Relaxed surfaces of InSiAsO6 (P312)

Miller indices refer to the conventional cell with roughly a = 4.8 Å, c = 4.6 Å. A slab's termination, or an adsorbate's site, needn't be the most stable one. Unless it was free, the lattice is the bulk crystal's, which may come from another functional.

A (10-11) slab (4 As, 4 In, 24 O and 4 Si atoms), relaxed in r2SCAN with the first 15 atoms held:
36
Lattice="4.7462 0 0 2.3731 6.1645 0 0 0 25.6528" pbc="T T F"
O 2.994 5.856 10.455
Si 2.373 4.222 10.795
O 1.521 2.678 11.034
In 2.373 0.683 11.305
O 5.647 4.872 11.555
As 4.746 3.309 11.816
O 4.126 1.638 12.197
O 3.225 4.155 12.356
O 1.473 0.654 13.297
O 5.367 3.115 13.519
Si 4.746 1.482 13.858
O 6.267 6.101 14.098
In 2.373 4.107 14.368
O 3.274 2.131 14.618
As 2.373 0.568 14.879
O 6.177 6.154 7.22
O 3.021 2.433 7.364
Si 2.55 0.957 7.909
O 3.95 5.455 7.921
In 4.636 3.392 8.247
O 0.953 1.465 8.4
As 2.412 6.006 8.666
O 1.748 4.356 9.132
O 3.303 0.765 9.418
O 3.843 3.394 10.259
O 0.857 1.432 15.419
O 4.069 5.1 15.364
O 6.141 4.076 16.3
O 2.993 0.421 16.626
Si 4.707 4.977 17.037
O 3.854 3.366 17.318
In 4.836 1.389 17.385
As 2.209 3.911 17.842
O 3.234 5.543 17.815
O 1.733 2.352 18.397
O 5.633 4.867 18.501

A (2-1-12) slab (7 As, 7 In, 42 O and 7 Si atoms), relaxed in r2SCAN:
63
Lattice="6.6055 0 0 0 8.2207 0 0 0 26.5308" pbc="T T F"
O 1.367 4.149 7.252
O 3.303 2.504 7.951
O 3.303 5.643 7.977
In 4.731 4.159 8.342
As 1.676 2.841 8.391
Si 1.737 5.377 8.42
O 6.502 5.62 8.536
O 6.435 2.57 8.561
O 6.11 0.029 8.78
O 1.608 1.418 9.516
O 1.671 6.778 9.456
O 1.848 4.13 9.623
As 6.441 6.892 9.833
Si 6.437 1.327 9.852
In 3.165 8.211 10.02
O 4.688 1.512 10.234
O 4.66 6.679 10.276
O 4.531 4.138 10.466
O 0.117 0.025 11.068
O 6.55 2.559 11.188
O 6.525 5.64 11.221
As 4.784 2.728 11.579
Si 4.794 5.496 11.577
In 1.414 4.114 11.707
O 3.031 5.611 11.927
O 2.996 2.582 11.962
O 2.827 0.028 12.135
O 5.073 4.14 12.715
O 4.837 1.51 12.935
O 4.871 6.685 12.901
Si 3.088 1.382 13.265
As 3.088 6.835 13.265
In 6.39 8.216 13.265
O 1.339 1.51 13.596
O 1.305 6.685 13.63
O 1.102 4.14 13.816
O 3.349 0.028 14.396
O 3.179 2.582 14.569
O 3.144 5.611 14.604
In 4.762 4.114 14.824
As 1.392 2.728 14.952
Si 1.381 5.496 14.954
O 6.231 2.559 15.342
O 6.256 5.64 15.31
O 6.058 0.025 15.463
O 1.645 4.138 16.065
O 1.488 1.512 16.296
O 1.515 6.679 16.255
In 3.01 8.211 16.511
Si 6.344 1.327 16.679
As 6.34 6.892 16.698
O 4.327 4.13 16.908
O 4.567 1.418 17.014
O 4.504 6.778 17.075
O 0.065 0.029 17.751
O 6.346 2.57 17.97
O 6.279 5.62 17.995
As 4.5 2.841 18.14
Si 4.438 5.377 18.11
In 1.444 4.159 18.189
O 2.873 2.504 18.58
O 2.873 5.643 18.554
O 4.808 4.149 19.278

A (10-12) slab (6 As, 6 In, 36 O and 6 Si atoms), relaxed in r2SCAN with the first 20 atoms held:
54
Lattice="4.7462 0 0 0 9.4173 0 0 0 26.0965" pbc="T T F"
O 0.621 7.409 10.906
O 1.752 2.854 11.18
As 2.373 4.558 11.364
O 3.274 6.121 11.626
O 3.846 1.566 11.9
In 2.373 8.07 12.032
O 0.852 5.182 12.15
O 1.521 0.627 12.425
Si 2.373 2.166 12.7
O 2.994 3.821 12.911
O 4.126 8.683 13.186
As 0 0.97 13.369
O 0.9 2.533 13.631
O 1.473 7.395 13.906
In 0 4.482 14.037
O 3.225 1.594 14.155
O 3.894 6.456 14.43
Si 0 7.995 14.706
O 0.621 0.233 14.916
O 1.752 5.095 15.191
O 1.979 0.913 7.049
O 2.812 3.936 7.177
As 2.119 2.475 7.755
O 3.869 8.708 7.83
In 2.426 5.774 8.226
O 0.639 2.997 8.3
O 1.558 7.745 8.261
Si 2.466 9.344 8.557
O 3.02 1.654 9.018
O 4.211 6.388 9.108
As 0.016 8.158 9.263
O 0.971 0.258 9.473
O 1.451 5.137 9.915
In 0.017 2.194 10.134
O 3.247 8.746 10.09
O 3.861 4.239 10.373
Si 4.742 5.769 10.738
As 2.38 6.787 15.38
O 3.291 8.343 15.628
O 3.844 3.844 15.954
In 2.363 0.949 16.058
O 0.856 7.422 16.118
O 1.478 2.93 16.557
Si 2.384 4.4 16.825
O 4.147 1.424 17.045
O 2.945 6.123 16.981
As 4.694 3.176 17.563
O 1.679 0.112 17.752
O 0.894 4.853 17.788
In 4.733 6.846 17.927
O 3.237 3.872 18.233
Si 0.268 0.613 18.286
O 4.313 8.646 18.837
O 0.43 2.148 18.991

A (11-22) slab (7 As, 7 In, 42 O and 7 Si atoms), relaxed in r2SCAN:
63
Lattice="6.6055 0 0 0 8.2207 0 0 0 24.8041" pbc="T T F"
O 5.517 8.187 7.03
O 1.249 2.524 7.394
O 5.168 2.485 7.361
O 5.194 5.791 7.353
O 1.192 5.718 7.45
O 1.144 8.186 7.477
As 6.57 1.442 7.587
Si 6.591 6.782 7.625
In 3.327 8.19 7.645
O 3.659 4.077 8.748
In 1.484 4.17 8.838
O 3.482 1.541 8.97
Si 4.79 2.748 9.047
As 4.799 5.46 9.047
O 3.432 6.686 9.029
O 6.116 1.476 9.29
O 5.937 4.073 9.334
O 6.145 6.79 9.272
O 1.939 8.195 10.445
O 1.752 2.631 10.645
O 1.782 5.622 10.628
As 3.058 1.396 10.75
O 4.419 2.613 10.802
O 4.391 5.625 10.837
Si 3.068 6.828 10.757
In 6.373 8.217 10.845
O 4.194 8.197 11.025
O 0.238 4.078 12.122
O 0.085 1.546 12.29
O 0.044 6.703 12.33
Si 1.383 2.761 12.402
In 4.685 4.108 12.402
As 1.383 5.456 12.402
O 2.681 1.546 12.514
O 2.722 6.703 12.474
O 2.527 4.078 12.683
O 5.177 8.197 13.779
O 4.952 2.613 14.003
O 4.979 5.625 13.968
Si 6.303 6.828 14.047
In 2.998 8.217 13.959
As 6.312 1.396 14.054
O 1.013 2.631 14.159
O 0.984 5.622 14.177
O 0.826 8.195 14.359
O 3.254 1.476 15.514
O 3.434 4.073 15.47
O 3.226 6.79 15.532
O 5.889 1.541 15.834
Si 4.581 2.748 15.757
As 4.572 5.46 15.757
O 5.939 6.686 15.776
In 1.281 4.17 15.966
O 5.712 4.077 16.057
As 2.801 1.442 17.217
Si 2.779 6.782 17.179
In 6.044 8.19 17.159
O 1.621 8.186 17.327
O 1.516 2.524 17.41
O 4.203 2.485 17.443
O 1.573 5.718 17.354
O 4.176 5.791 17.451
O 3.854 8.187 17.774
